Relaxed surfaces of Mn13Ge2I24 (P-3)

Miller indices refer to the conventional cell with roughly a = 14.8 Å, c = 7.2 Å. A slab's termination, or an adsorbate's site, needn't be the most stable one. Unless it was free, the lattice is the bulk crystal's, which may come from another functional.

A (0001) slab (4 Ge, 48 I and 26 Mn atoms, net moment 98 μB), relaxed in r2SCAN:
78
Lattice="14.8188 0 0 -7.4094 12.8335 0 0 0 24.8178" pbc="T T F"
I -0.566 6.244 7.133
I 2.285 9.222 7.133
I -1.72 10.202 7.133
I 8.515 0.382 7.215
I 4.609 1.386 7.22
I 0.554 2.315 7.185
I 11.314 3.299 7.22
I 3.483 5.268 7.215
I 10.23 7.183 7.215
I 6.305 8.149 7.22
I -5.682 11.196 7.185
I 5.128 12.156 7.185
Ge 7.409 4.278 7.699
Mn 0 0 8.849
Mn -1.181 3.951 8.842
Mn 1.65 6.987 8.817
Mn -2.183 7.911 8.817
Mn 4.578 9.835 8.842
Mn 0.534 10.769 8.817
Mn -3.397 11.88 8.842
Mn 10.802 0.956 8.863
Mn 6.875 2.062 8.906
Mn 2.836 3 8.863
Mn 9.595 4.923 8.906
Mn 5.758 5.848 8.906
Mn 8.59 8.877 8.863
Ge 0 8.556 10.046
I 2.28 0.678 10.517
I 13.091 1.635 10.517
I 1.107 4.679 10.49
I -2.818 5.647 10.499
I 3.928 7.57 10.499
I -3.911 9.535 10.49
I 6.857 10.52 10.517
I 2.804 11.453 10.49
I -1.11 12.451 10.499
I 9.128 2.633 10.587
I 5.125 3.612 10.587
I 7.975 6.589 10.587
I -0.565 6.245 14.231
I 2.284 9.222 14.231
I -1.719 10.201 14.231
I 8.52 0.383 14.318
I 4.606 1.38 14.328
I 0.552 2.314 14.301
I 11.32 3.299 14.328
I 3.481 5.264 14.318
I 10.227 7.187 14.318
I 6.302 8.154 14.328
I -5.682 11.198 14.301
I 5.13 12.155 14.301
Ge 7.409 4.278 14.772
Mn 1.651 6.985 15.911
Mn -2.186 7.911 15.911
Mn 0.534 10.771 15.911
Mn 0 0 15.969
Mn 10.807 0.953 15.976
Mn 6.876 2.065 16.001
Mn 2.832 2.998 15.976
Mn -1.18 3.957 15.955
Mn 9.593 4.922 16.001
Mn 5.76 5.846 16.001
Mn 8.59 8.882 15.976
Mn 4.573 9.833 15.955
Mn -3.393 11.877 15.955
Ge 0 8.556 17.119
I 2.282 0.678 17.632
I 13.091 1.637 17.632
I 1.104 4.685 17.598
I -2.821 5.65 17.603
I 3.926 7.565 17.603
I -3.905 9.535 17.598
I 6.855 10.519 17.632
I 2.8 11.448 17.598
I -1.106 12.451 17.603
I 9.129 2.632 17.685
I 5.124 3.612 17.685
I 7.975 6.59 17.685

A (10-11) slab (4 Ge, 48 I and 26 Mn atoms, net moment 98 μB), relaxed in r2SCAN:
78
Lattice="14.8188 0 0 7.4094 14.6657 0 0 0 28.4624" pbc="T T F"
I 18.683 10.909 7.128
Ge 7.67 9.601 8.027
I 11.343 9.013 8.102
Mn 6.101 11.441 8.447
I 8.068 13.235 8.372
I 15.331 8.312 8.499
I 4.591 7.365 9.048
Mn 9.644 11.05 8.959
Mn 13.656 10.434 9.547
I 11.948 12.596 9.495
I 8.547 6.355 9.556
Mn 17.67 9.723 9.578
I 12.573 5.522 9.975
I 15.953 11.842 10.214
Mn 6.892 8.608 10.252
I 16.541 4.671 10.407
Mn 10.821 7.689 10.696
I 5.684 3.745 10.891
I 20.056 10.917 10.981
Mn 14.867 6.935 11.083
I 9.714 2.865 11.366
I 9.132 9.987 11.472
Mn 3.988 6.06 11.559
I 13.715 1.974 11.924
I 13.068 9.093 11.919
Mn 7.947 5.001 12.113
I 17.112 8.322 12.194
I 2.827 1.127 12.403
Mn 12.009 4.234 12.554
I 6.846 0.281 12.833
I 6.302 7.301 12.783
Mn 16.001 3.406 13.008
I 10.223 6.429 13.238
I 18.288 14.122 13.36
Mn 5.218 2.542 13.472
I 14.288 5.644 13.66
Mn 9.063 1.733 13.931
I 3.483 4.772 14.13
Ge 7.414 13.488 14.209
Ge 7.405 3.689 14.254
I 11.336 12.405 14.333
Mn 13.165 0.779 14.531
I 15.35 11.534 14.802
Mn 9.601 14.635 14.99
I 11.349 3.055 15.102
I 19.415 10.749 15.225
Mn 13.637 13.772 15.454
I 15.382 2.231 15.629
I 8.517 9.876 15.68
Mn 17.629 12.944 15.909
I 4.582 1.385 16.059
I 12.526 8.856 16.268
Mn 6.872 12.176 16.35
I 8.513 0.538 16.539
I 16.57 8.085 16.544
Mn 10.831 11.118 16.904
I 5.687 7.191 16.991
I 19.924 14.313 17.097
Mn 14.771 10.243 17.379
I 9.581 6.261 17.481
I 9.135 13.432 17.571
Mn 18.817 9.488 17.766
I 13.096 12.507 18.056
I 13.684 5.336 18.249
Mn 7.927 8.569 18.21
I 17.065 11.656 18.487
Mn 15.982 6.744 18.915
Mn 11.968 7.455 18.884
I 6.271 10.823 18.907
I 2.87 4.582 18.968
I 10.227 9.813 19.415
Mn 5.175 6.128 19.503
Mn 8.717 5.736 20.016
I 14.307 8.866 19.963
I 6.75 3.943 20.09
Ge 7.149 7.577 20.435
I 18.294 8.165 20.361
I 10.955 6.269 21.334

A (01-11) slab (4 Ge, 48 I and 26 Mn atoms, net moment 98 μB), relaxed in r2SCAN with the first 44 atoms held:
78
Lattice="14.8188 0 0 -7.4094 14.6657 0 0 0 29.8737" pbc="T T F"
I 14.266 0.604 11.495
I -3.498 7.115 11.668
Mn 0 3.436 11.831
I -3.912 14.422 11.995
I 0.553 6.267 12.167
Mn 4.015 2.603 12.303
I 4.606 5.436 12.597
Mn 7.942 1.642 12.861
I 3.932 12.698 12.944
Ge 0 13.778 12.853
I 8.519 4.561 13.084
Mn 11.983 0.816 13.291
I 7.973 11.799 13.351
I 12.537 3.647 13.616
Mn -6.23 14.635 13.737
I -2.822 11.016 13.874
I 1.729 2.809 14.08
Mn -2.18 13.81 14.242
I 1.108 10.172 14.345
I 5.695 1.96 14.613
Mn 1.648 13.003 14.688
I 5.131 9.2 14.789
I 9.687 1.106 15.085
Mn 5.762 11.969 15.185
I 9.124 8.347 15.261
I 13.711 0.134 15.529
Mn -5.229 11.162 15.632
I -1.729 7.498 15.794
I -4.587 13.956 16
Mn -1.179 10.337 16.137
I 2.282 6.659 16.258
I -0.563 13.173 16.522
Mn 2.836 9.491 16.582
I 6.3 5.745 16.789
I 3.478 12.274 16.93
Mn 6.877 8.665 17.013
Ge 7.409 11.195 17.021
I 10.213 4.871 17.277
Mn 10.804 7.703 17.571
I -0.553 4.039 17.707
I -3.498 10.551 17.879
Mn 0 6.871 18.043
I 3.498 3.191 18.206
I 0.553 9.703 18.378
I -2.894 7.935 7.956
I 8.024 9.271 8.062
I 1.087 6.921 8.264
I 5.193 5.769 8.545
I 9.112 4.843 9.015
I -1.765 3.96 9.55
Mn 9.605 7.537 9.503
Mn 6.052 8.189 9.492
Mn -1.207 6.687 9.774
I 2.294 3.281 10.067
Mn 2.824 6.231 10.348
I 6.301 2.277 10.575
I 3.811 8.962 10.675
Mn 6.867 5.144 10.836
I 10.205 1.414 11.064
Ge 7.638 7.554 11.255
Mn 10.8 4.226 11.366
Mn 4.019 6.081 18.507
Ge 7.181 2.752 18.618
I 4.614 8.892 18.81
Mn 7.952 5.163 19.038
I 11.007 1.344 19.199
I 8.518 8.03 19.298
Mn 11.995 4.076 19.526
I -2.294 7.025 19.806
Mn 1.207 3.62 20.099
I 1.765 6.346 20.324
Mn 8.766 2.117 20.382
Mn 5.214 2.77 20.37
I 5.707 5.464 20.858
I 9.625 4.538 21.329
I -1.087 3.386 21.61
I 6.795 1.035 21.812
I 2.894 2.372 21.918
